Relaxed structures: K2TeBr4I2

Biaxial strain was applied to K2TeBr4I2 in the (001) plane. Positive strain is tensile. Indices refer to the conventional cell of the ordered crystal (I4/m). The atoms and the rest of the lattice relaxed, so that the only stress is the imposed one.

K2TeBr4I2 (I4/m), -3% biaxial strain in the (001) plane, relaxed in r2SCAN:
{"group": "I4/m", "cell": {"a": 7.408, "c": 11.816}, "sites": [["Br", "8h", 0.1838, 0.6853, 0.5], ["I", "4e", 0, 0, 0.2502], ["K", "4d", 0, 0.5, 0.25], ["Te", "2a", 0, 0, 0]]}

K2TeBr4I2 (I4/m), -3% biaxial strain in the (001) plane, relaxed in PBEsol:
{"group": "I4/m", "cell": {"a": 7.291, "c": 11.619}, "sites": [["Br", "8h", 0.1813, 0.6896, 0.5], ["I", "4e", 0, 0, 0.2525], ["K", "4d", 0, 0.5, 0.25], ["Te", "2a", 0, 0, 0]]}

K2TeBr4I2 (I4/m), -1.5% biaxial strain in the (001) plane, relaxed in r2SCAN:
{"group": "I4/m", "cell": {"a": 7.522, "c": 11.687}, "sites": [["Br", "8h", 0.1816, 0.3126, 0], ["I", "4e", 0, 0, 0.2528], ["K", "4d", 0, 0.5, 0.25], ["Te", "2a", 0, 0, 0]]}

K2TeBr4I2 (I4/m), -1.5% biaxial strain in the (001) plane, relaxed in PBEsol:
{"group": "I4/m", "cell": {"a": 7.404, "c": 11.488}, "sites": [["Br", "8h", 0.1854, 0.6863, 0.5], ["I", "4e", 0, 0, 0.2551], ["K", "4d", 0, 0.5, 0.25], ["Te", "2a", 0, 0, 0]]}

K2TeBr4I2 (I4/m), +1.5% biaxial strain in the (001) plane, relaxed in r2SCAN:
{"group": "I4/m", "cell": {"a": 7.751, "c": 11.407}, "sites": [["Br", "8h", 0.173, 0.3062, 0], ["I", "4e", 0, 0, 0.2586], ["K", "4d", 0, 0.5, 0.25], ["Te", "2a", 0, 0, 0]]}

K2TeBr4I2 (I4/m), +1.5% biaxial strain in the (001) plane, relaxed in PBEsol:
{"group": "I4/m", "cell": {"a": 7.629, "c": 11.205}, "sites": [["Br", "8h", 0.1784, 0.3075, 0], ["I", "4e", 0, 0, 0.2612], ["K", "4d", 0, 0.5, 0.25], ["Te", "2a", 0, 0, 0]]}

K2TeBr4I2 (I4/m), +3% biaxial strain in the (001) plane, relaxed in r2SCAN:
{"group": "I4/m", "cell": {"a": 7.866, "c": 11.26}, "sites": [["Br", "8h", 0.168, 0.3035, 0], ["I", "4e", 0, 0, 0.2619], ["K", "4d", 0, 0.5, 0.25], ["Te", "2a", 0, 0, 0]]}

K2TeBr4I2 (I4/m), +3% biaxial strain in the (001) plane, relaxed in PBEsol:
{"group": "I4/m", "cell": {"a": 7.742, "c": 11.053}, "sites": [["Br", "8h", 0.1742, 0.3043, 0], ["I", "4e", 0, 0, 0.2646], ["K", "4d", 0, 0.5, 0.25], ["Te", "2a", 0, 0, 0]]}

K2TeBr4I2 (I4/m), +3% biaxial strain in the (001) plane, other dimensions held, relaxed in r2SCAN:
{"group": "I4/m", "cell": {"a": 7.866, "c": 11.552}, "sites": [["Br", "8h", 0.1663, 0.3047, 0], ["I", "4e", 0, 0, 0.2562], ["K", "4d", 0, 0.5, 0.25], ["Te", "2a", 0, 0, 0]]}

K2TeBr4I2 (I4/m), +3% biaxial strain in the (001) plane, other dimensions held, relaxed in PBEsol:
{"group": "I4/m", "cell": {"a": 7.742, "c": 11.351}, "sites": [["Br", "8h", 0.1718, 0.3059, 0], ["I", "4e", 0, 0, 0.2586], ["K", "4d", 0, 0.5, 0.25], ["Te", "2a", 0, 0, 0]]}
